Relaxed structures: P63/mmc GaS(0001) on Pnma SnS(100)

8 cells of GaS(0001) on 5 of SnS(100), with [1-540] along [02-1]; the film is strained by +3.8% and −4.8% in the plane and +0.4% along its normal. The learned potential PET-MAD placed the film on the substrate, for up to three pairs of terminations. DFT then relaxed up to 6 Å on each side of the interface, with the rest of the substrate held and the rest of the film rigid, and the same atoms of each slab alone.

The interface (48 Ga, 88 S and 40 Sn atoms), relaxed in r2SCAN+rVV10:
176
Lattice="-7.9245 4.4259 0 -3.9622 -8.8518 0 0 0 57.6" pbc="T T F"
Sn -8.92 -4.883 7.264
Sn -4.958 -4.883 7.264
Sn -8.92 -0.457 7.264
Sn -4.958 -0.457 7.264
Sn -0.995 -0.458 7.264
S -6.939 -6.617 7.628
S -2.977 -6.617 7.628
S -6.939 -2.191 7.628
S -2.977 -2.191 7.628
S -6.939 2.235 7.628
S -8.922 -4.417 9.829
S -4.96 -4.417 9.829
S -8.922 0.009 9.829
S -4.96 0.009 9.829
S -0.997 0.009 9.829
Sn -6.944 -7.113 10.177
Sn -10.906 -2.687 10.177
Sn -6.944 -2.687 10.177
Sn -2.982 -2.687 10.177
Sn -6.944 1.739 10.177
Sn -8.915 -6.082 12.875
Sn -4.953 -6.082 12.875
Sn -8.915 -1.656 12.875
Sn -4.953 -1.656 12.875
Sn -0.991 -1.656 12.875
S -10.896 -4.356 13.221
S -6.934 -4.356 13.221
S -2.972 -4.356 13.221
S -6.934 0.069 13.221
S -2.972 0.069 13.221
S -4.953 -6.569 15.465
S -8.915 -2.144 15.465
S -4.953 -2.144 15.465
S -0.991 -2.144 15.465
S -4.953 2.282 15.465
Sn -10.896 -3.869 15.811
Sn -6.934 -3.869 15.811
Sn -2.972 -3.869 15.811
Sn -6.934 0.557 15.811
Sn -2.972 0.557 15.811
Sn -8.915 -4.982 18.457
Sn -4.953 -4.982 18.457
Sn -8.915 -0.557 18.457
Sn -4.953 -0.557 18.457
Sn -0.991 -0.557 18.457
S -6.934 -6.708 18.803
S -10.896 -2.282 18.803
S -6.934 -2.282 18.803
S -2.972 -2.282 18.803
S -6.934 2.144 18.803
S -8.915 -4.495 21.047
S -4.953 -4.495 21.047
S -8.915 -0.069 21.047
S -4.953 -0.069 21.047
S -0.991 -0.069 21.047
Sn -10.896 -2.769 21.393
Sn -6.934 -2.769 21.393
Sn -2.972 -2.769 21.393
Sn -6.934 1.656 21.393
Sn -2.972 1.656 21.393
Sn -4.94 -6.139 24.061
Sn -8.901 -1.712 24.073
Sn -4.945 -1.703 24.074
Sn -0.986 -1.696 24.057
Sn -4.945 2.723 24.053
S -10.889 -4.392 24.385
S -6.922 -4.399 24.385
S -2.96 -4.401 24.396
S -6.927 0.031 24.409
S -2.968 0.036 24.402
S -4.94 -6.618 26.641
S -8.894 -2.203 26.648
S -4.935 -2.188 26.649
S -0.986 -2.168 26.637
S -4.95 2.255 26.635
Sn -10.881 -3.95 26.946
Sn -6.905 -3.959 26.943
Sn -2.952 -3.937 26.949
Sn -6.936 0.514 26.959
Sn -2.975 0.505 26.958
S -3.527 -7.163 30.192
S -6.994 -6.614 30.172
S -4.527 -3.852 30.194
S -7.993 -3.294 30.208
S -2.033 -1.095 30.184
S -5.495 -0.538 30.182
S -8.972 0.02 30.18
S -6.498 2.782 30.174
Ga -5.468 -7.942 31.26
Ga -2.981 -5.167 31.269
Ga -6.456 -4.625 31.274
Ga -9.93 -4.074 31.271
Ga -3.966 -1.854 31.27
Ga -7.434 -1.291 31.268
Ga -4.963 1.463 31.259
Ga -8.424 2.014 31.266
Ga -5.455 -7.944 33.701
Ga -2.977 -5.177 33.705
Ga -6.445 -4.627 33.707
Ga -9.913 -4.074 33.706
Ga -3.967 -1.859 33.705
Ga -7.434 -1.304 33.704
Ga -4.959 1.461 33.7
Ga -8.425 2.013 33.703
S -3.521 -7.176 34.783
S -6.988 -6.623 34.783
S -4.512 -3.856 34.783
S -7.979 -3.303 34.783
S -2.035 -1.09 34.783
S -5.502 -0.537 34.783
S -8.969 0.016 34.783
S -6.493 2.782 34.783
S -5.437 -7.957 37.954
S -2.961 -5.191 37.954
S -6.428 -4.638 37.954
S -9.895 -4.085 37.954
S -3.952 -1.872 37.954
S -7.419 -1.319 37.954
S -4.942 1.447 37.954
S -8.409 2.001 37.954
Ga -3.503 -7.19 39.036
Ga -6.97 -6.637 39.036
Ga -4.494 -3.87 39.036
Ga -7.961 -3.317 39.036
Ga -2.017 -1.104 39.036
Ga -5.484 -0.551 39.036
Ga -8.951 0.002 39.036
Ga -6.475 2.768 39.036
Ga -3.502 -7.188 41.475
Ga -6.969 -6.635 41.475
Ga -4.492 -3.868 41.475
Ga -7.959 -3.315 41.475
Ga -2.016 -1.102 41.475
Ga -5.483 -0.549 41.475
Ga -8.95 0.004 41.475
Ga -6.473 2.771 41.475
S -5.437 -7.955 42.555
S -2.961 -5.189 42.555
S -6.427 -4.636 42.555
S -9.895 -4.083 42.555
S -3.951 -1.87 42.555
S -7.418 -1.317 42.555
S -4.942 1.45 42.555
S -8.409 2.003 42.555
S -3.521 -7.177 45.728
S -6.988 -6.624 45.728
S -4.512 -3.858 45.728
S -7.979 -3.304 45.728
S -2.035 -1.091 45.728
S -5.502 -0.538 45.728
S -8.969 0.015 45.728
S -6.493 2.781 45.728
Ga -5.456 -7.945 46.805
Ga -2.98 -5.179 46.805
Ga -6.447 -4.626 46.805
Ga -9.914 -4.072 46.805
Ga -3.97 -1.859 46.805
Ga -7.437 -1.306 46.805
Ga -4.961 1.46 46.805
Ga -8.428 2.013 46.805
Ga -5.454 -7.944 49.248
Ga -2.977 -5.178 49.248
Ga -6.444 -4.625 49.248
Ga -9.911 -4.071 49.248
Ga -3.968 -1.858 49.248
Ga -7.435 -1.305 49.248
Ga -4.958 1.461 49.248
Ga -8.425 2.014 49.248
S -3.52 -7.177 50.331
S -6.987 -6.623 50.331
S -4.51 -3.857 50.331
S -7.977 -3.304 50.331
S -2.034 -1.091 50.331
S -5.501 -0.538 50.331
S -8.968 0.015 50.331
S -6.491 2.782 50.331

The strained slab of P63/mmc GaS(0001) alone (48 Ga and 48 S atoms), relaxed in r2SCAN+rVV10:
96
Lattice="-7.9245 4.4259 0 -3.9622 -8.8518 0 0 0 33.6" pbc="T T F"
S -3.521 -7.177 6.723
S -6.989 -6.624 6.722
S -4.511 -3.859 6.722
S -7.979 -3.306 6.723
S -2.034 -1.093 6.723
S -5.5 -0.539 6.724
S -8.969 0.014 6.722
S -6.492 2.781 6.724
Ga -5.456 -7.946 7.806
Ga -2.979 -5.18 7.807
Ga -6.446 -4.627 7.806
Ga -9.912 -4.074 7.807
Ga -3.968 -1.862 7.806
Ga -7.436 -1.308 7.806
Ga -4.96 1.458 7.809
Ga -8.426 2.011 7.807
Ga -5.45 -7.948 10.249
Ga -2.973 -5.182 10.249
Ga -6.441 -4.628 10.25
Ga -9.908 -4.075 10.249
Ga -3.964 -1.862 10.248
Ga -7.431 -1.309 10.249
Ga -8.423 2.011 10.248
Ga -4.955 1.457 10.251
S -3.518 -7.178 11.329
S -6.985 -6.625 11.329
S -4.509 -3.859 11.329
S -7.976 -3.305 11.329
S -2.032 -1.093 11.329
S -5.499 -0.539 11.329
S -8.966 0.014 11.329
S -6.49 2.78 11.329
S -5.434 -7.96 14.5
S -2.958 -5.194 14.5
S -6.425 -4.64 14.5
S -9.892 -4.087 14.5
S -3.949 -1.874 14.5
S -7.416 -1.321 14.5
S -4.939 1.445 14.5
S -8.406 1.998 14.5
Ga -3.5 -7.192 15.583
Ga -6.967 -6.639 15.583
Ga -4.491 -3.873 15.583
Ga -7.958 -3.32 15.583
Ga -2.014 -1.107 15.583
Ga -5.481 -0.553 15.583
Ga -8.948 0 15.583
Ga -6.472 2.766 15.583
Ga -3.499 -7.19 18.021
Ga -6.966 -6.637 18.021
Ga -4.489 -3.871 18.021
Ga -7.956 -3.317 18.021
Ga -2.013 -1.105 18.021
Ga -5.48 -0.551 18.021
Ga -8.947 0.002 18.021
Ga -6.47 2.768 18.021
S -5.434 -7.958 19.101
S -2.958 -5.192 19.101
S -6.425 -4.638 19.101
S -9.891 -4.085 19.101
S -3.948 -1.872 19.101
S -7.415 -1.319 19.101
S -4.939 1.447 19.101
S -8.406 2 19.101
S -3.518 -7.179 22.275
S -6.985 -6.626 22.275
S -4.509 -3.86 22.275
S -7.976 -3.307 22.275
S -2.032 -1.094 22.275
S -5.499 -0.541 22.275
S -8.966 0.013 22.275
S -6.49 2.779 22.275
Ga -5.453 -7.947 23.351
Ga -2.977 -5.181 23.351
Ga -6.443 -4.628 23.351
Ga -9.911 -4.075 23.351
Ga -3.967 -1.862 23.351
Ga -7.434 -1.308 23.351
Ga -4.958 1.458 23.351
Ga -8.425 2.011 23.351
Ga -5.451 -7.946 25.794
Ga -2.974 -5.18 25.794
Ga -6.441 -4.627 25.794
Ga -9.908 -4.074 25.794
Ga -3.965 -1.861 25.794
Ga -7.432 -1.308 25.794
Ga -4.955 1.459 25.794
Ga -8.422 2.012 25.794
S -3.517 -7.179 26.878
S -6.984 -6.626 26.878
S -4.507 -3.86 26.878
S -7.974 -3.306 26.878
S -2.031 -1.093 26.878
S -5.498 -0.54 26.878
S -8.965 0.013 26.878
S -6.488 2.779 26.878
